Relaxed crystal structures

LaUS3 (Pnma), relaxed in r2SCAN:
{"group": "Pnma", "cell": {"a": 7.548, "b": 4.07, "c": 15.652}, "sites": [["La", "4c", 0.1303, 0.25, 0.2032], ["U", "4c", 0.7642, 0.25, 0.5419], ["S", "4c", 0.0121, 0.25, 0.3963], ["S", "4c", 0.3729, 0.25, 0.5636], ["S", "4c", 0.656, 0.25, 0.717]]}
